Relaxed surfaces of Fe3Pd4 (C2/m)

Miller indices refer to the conventional cell with roughly a = 8.6 Å, b = 3.8 Å, c = 6.1 Å, beta = 96.7°. A slab's termination, or an adsorbate's site, needn't be the most stable one. Unless it was free, the lattice is the bulk crystal's, which may come from another functional.

A (112) slab (12 Fe and 16 Pd atoms, net moment 42 μB), relaxed in RPBE:
28
Lattice="4.7826 0 0 -2.2569 9.4915 0 0 0 21.2226" pbc="T T F"
Pd 0.652 1.431 7.248
Pd 3.046 2.833 7.242
Pd -1.582 7.981 7.168
Pd 0.8 9.465 7.198
Fe 0.64 4.107 7.348
Fe 3.18 5.406 7.344
Fe 0.821 6.705 7.363
Fe 3.876 1.373 9.4
Fe 1.557 2.709 9.432
Pd 1.649 5.329 9.433
Fe -0.78 3.999 9.502
Pd -0.744 6.74 9.46
Pd 1.627 8.208 9.522
Pd 1.494 0.117 9.602
Pd 0.059 2.6 11.621
Pd 2.452 4.001 11.7
Fe 0.076 8.21 11.72
Fe 4.779 0.008 11.79
Fe 2.459 1.345 11.822
Pd 0.04 5.468 11.763
Pd 2.429 6.88 11.789
Fe 3.258 5.503 13.86
Fe 0.899 6.803 13.879
Fe -1.344 8.101 13.874
Pd 0.901 1.286 13.975
Pd 3.279 2.744 14.025
Pd 1.033 9.375 13.98
Pd 0.878 4.228 14.054

A (112) slab with S added as an adsorbate (24 Fe, 32 Pd and 1 S atoms, net moment 83.6 μB), relaxed in RPBE with the first 28 atoms held:
57
Lattice="9.5652 0 0 -2.2569 9.4915 0 0 0 21.2226" pbc="T T F"
Pd -1.582 7.981 5.918
Pd 3.201 7.981 5.918
Pd 0.8 9.465 5.948
Pd 5.582 9.465 5.948
Pd 0.652 1.431 5.998
Pd 5.435 1.431 5.998
Pd 3.046 2.833 5.992
Pd 7.828 2.833 5.992
Fe 0.64 4.107 6.098
Fe 5.423 4.107 6.098
Fe 3.18 5.406 6.094
Fe 7.963 5.406 6.094
Fe 0.821 6.705 6.113
Fe 5.603 6.705 6.113
Fe 3.876 1.373 8.15
Fe 8.659 1.373 8.15
Fe 1.557 2.709 8.182
Fe 6.339 2.709 8.182
Pd 1.649 5.329 8.183
Pd 6.432 5.329 8.183
Pd -0.744 6.74 8.21
Pd 4.039 6.74 8.21
Fe -0.78 3.999 8.252
Fe 4.003 3.999 8.252
Pd 1.627 8.208 8.272
Pd 6.41 8.208 8.272
Pd 1.494 0.117 8.352
Pd 6.277 0.117 8.352
Pd 0.057 2.594 10.366
Pd 4.835 2.6 10.359
Pd 2.453 4.002 10.449
Pd 7.23 3.995 10.443
Fe 0 -0.001 10.537
Fe 4.778 0.005 10.537
Pd 0.045 5.46 10.502
Pd 4.807 5.464 10.524
Pd 7.208 6.863 10.521
Fe 0.065 8.183 10.467
Fe 4.86 8.207 10.469
Fe 2.459 1.336 10.574
Fe 7.239 1.341 10.564
Pd 2.437 6.888 10.562
Fe 8.039 5.481 12.586
Fe 5.693 6.806 12.608
Fe -1.35 8.099 12.599
Pd 0.896 1.276 12.726
Pd 5.684 1.291 12.703
Fe 3.251 5.475 12.699
Fe 0.845 6.768 12.665
Fe 3.493 8.117 12.693
Pd 1.014 9.38 12.701
Pd 5.823 9.395 12.713
Pd 3.289 2.73 12.763
Pd 8.049 2.73 12.773
Pd 0.843 4.145 12.77
Pd 5.672 4.219 12.799
S 2.412 6.885 14.3

A (112) slab with S added as an adsorbate (24 Fe, 32 Pd and 1 S atoms, net moment 83.7 μB), relaxed in RPBE with the first 28 atoms held:
57
Lattice="9.5652 0 0 -2.2569 9.4915 0 0 0 21.2226" pbc="T T F"
Pd -1.582 7.981 5.918
Pd 3.201 7.981 5.918
Pd 0.8 9.465 5.948
Pd 5.582 9.465 5.948
Pd 0.652 1.431 5.998
Pd 5.435 1.431 5.998
Pd 3.046 2.833 5.992
Pd 7.828 2.833 5.992
Fe 0.64 4.107 6.098
Fe 5.423 4.107 6.098
Fe 3.18 5.406 6.094
Fe 7.963 5.406 6.094
Fe 0.821 6.705 6.113
Fe 5.603 6.705 6.113
Fe 3.876 1.373 8.15
Fe 8.659 1.373 8.15
Fe 1.557 2.709 8.182
Fe 6.339 2.709 8.182
Pd 1.649 5.329 8.183
Pd 6.432 5.329 8.183
Pd -0.744 6.74 8.21
Pd 4.039 6.74 8.21
Fe -0.78 3.999 8.252
Fe 4.003 3.999 8.252
Pd 1.627 8.208 8.272
Pd 6.41 8.208 8.272
Pd 1.494 0.117 8.352
Pd 6.277 0.117 8.352
Pd 0.058 2.591 10.361
Pd 4.85 2.597 10.364
Pd 2.453 3.992 10.437
Fe 4.775 0.004 10.519
Fe 2.464 1.343 10.549
Pd 7.244 4.006 10.451
Pd 0.037 5.468 10.524
Pd 4.825 5.46 10.505
Pd 2.418 6.868 10.543
Fe 0.07 8.197 10.473
Fe 4.848 8.192 10.463
Fe -2.25 9.483 10.548
Fe 7.249 1.338 10.564
Pd 7.226 6.883 10.561
Fe 3.251 5.46 12.594
Fe 5.656 6.769 12.61
Fe 3.435 8.09 12.601
Pd 0.902 1.249 12.7
Pd 5.684 1.258 12.714
Fe 8.03 5.432 12.679
Fe 0.964 6.763 12.716
Pd 5.808 9.343 12.72
Pd 1.04 9.365 12.683
Pd 3.285 2.707 12.757
Pd 8.055 2.688 12.757
Pd 0.896 4.14 12.771
Pd 5.648 4.181 12.783
Fe -1.371 8.082 12.764
S -0.608 6.631 14.365

A (112) slab with S added as an adsorbate (24 Fe, 32 Pd and 1 S atoms, net moment 83.4 μB), relaxed in RPBE with the first 28 atoms held:
57
Lattice="9.5652 0 0 -2.2569 9.4915 0 0 0 21.2226" pbc="T T F"
Pd -1.582 7.981 5.918
Pd 3.201 7.981 5.918
Pd 0.8 9.465 5.948
Pd 5.582 9.465 5.948
Pd 0.652 1.431 5.998
Pd 5.435 1.431 5.998
Pd 3.046 2.833 5.992
Pd 7.828 2.833 5.992
Fe 0.64 4.107 6.098
Fe 5.423 4.107 6.098
Fe 3.18 5.406 6.094
Fe 7.963 5.406 6.094
Fe 0.821 6.705 6.113
Fe 5.603 6.705 6.113
Fe 3.876 1.373 8.15
Fe 8.659 1.373 8.15
Fe 1.557 2.709 8.182
Fe 6.339 2.709 8.182
Pd 1.649 5.329 8.183
Pd 6.432 5.329 8.183
Pd -0.744 6.74 8.21
Pd 4.039 6.74 8.21
Fe -0.78 3.999 8.252
Fe 4.003 3.999 8.252
Pd 1.627 8.208 8.272
Pd 6.41 8.208 8.272
Pd 1.494 0.117 8.352
Pd 6.277 0.117 8.352
Pd 0.058 2.604 10.377
Pd 4.838 2.599 10.363
Pd 7.231 3.999 10.444
Fe 9.558 0.005 10.538
Pd 2.448 4.002 10.457
Pd 0.046 5.452 10.515
Pd 4.816 5.466 10.516
Pd 2.422 6.868 10.536
Pd 7.211 6.873 10.53
Fe 0.067 8.187 10.471
Fe 4.855 8.201 10.467
Fe 2.519 9.49 10.532
Fe 2.453 1.341 10.563
Fe 7.238 1.341 10.566
Fe 8.045 5.491 12.588
Fe 5.694 6.787 12.628
Fe -1.358 8.11 12.61
Fe 3.452 8.111 12.605
Pd 0.887 1.269 12.72
Pd 5.675 1.27 12.715
Fe 3.272 5.483 12.651
Fe 0.854 6.819 12.656
Pd 1.014 9.386 12.7
Pd 5.806 9.365 12.724
Pd 3.289 2.704 12.757
Pd 8.039 2.709 12.755
Pd 5.669 4.21 12.791
Pd 0.832 4.137 12.873
S 1.842 5.741 14.351

A (112) slab (24 Fe and 32 Pd atoms, net moment 83.8 μB), relaxed in RPBE with the first 28 atoms held:
56
Lattice="9.5652 0 0 -2.2569 9.4915 0 0 0 21.2226" pbc="T T F"
Pd -1.582 7.981 5.918
Pd 3.201 7.981 5.918
Pd 0.8 9.465 5.948
Pd 5.582 9.465 5.948
Pd 0.652 1.431 5.998
Pd 5.435 1.431 5.998
Pd 3.046 2.833 5.992
Pd 7.828 2.833 5.992
Fe 0.64 4.107 6.098
Fe 5.423 4.107 6.098
Fe 3.18 5.406 6.094
Fe 7.963 5.406 6.094
Fe 0.821 6.705 6.113
Fe 5.603 6.705 6.113
Fe 3.876 1.373 8.15
Fe 8.659 1.373 8.15
Fe 1.557 2.709 8.182
Fe 6.339 2.709 8.182
Pd 1.649 5.329 8.183
Pd 6.432 5.329 8.183
Pd -0.744 6.74 8.21
Pd 4.039 6.74 8.21
Fe -0.78 3.999 8.252
Fe 4.003 3.999 8.252
Pd 1.627 8.208 8.272
Pd 6.41 8.208 8.272
Pd 1.494 0.117 8.352
Pd 6.277 0.117 8.352
Pd 0.055 2.596 10.368
Pd 4.838 2.597 10.368
Pd 2.449 3.996 10.447
Pd 7.231 3.996 10.447
Fe 4.775 0.005 10.539
Fe 9.558 0.003 10.54
Pd 0.038 5.464 10.511
Pd 4.821 5.465 10.51
Pd 2.429 6.876 10.534
Pd 7.212 6.876 10.535
Fe 0.075 8.206 10.466
Fe 4.858 8.207 10.466
Fe 2.453 1.342 10.574
Fe 7.236 1.341 10.574
Fe 3.256 5.507 12.604
Fe 8.039 5.505 12.606
Fe 0.895 6.806 12.62
Fe 5.675 6.804 12.621
Fe -1.351 8.102 12.62
Fe 3.431 8.107 12.614
Pd 0.896 1.287 12.726
Pd 5.679 1.288 12.727
Pd 1.027 9.376 12.727
Pd 5.811 9.375 12.728
Pd 3.278 2.745 12.775
Pd 8.061 2.745 12.775
Pd 0.878 4.229 12.802
Pd 5.66 4.23 12.802
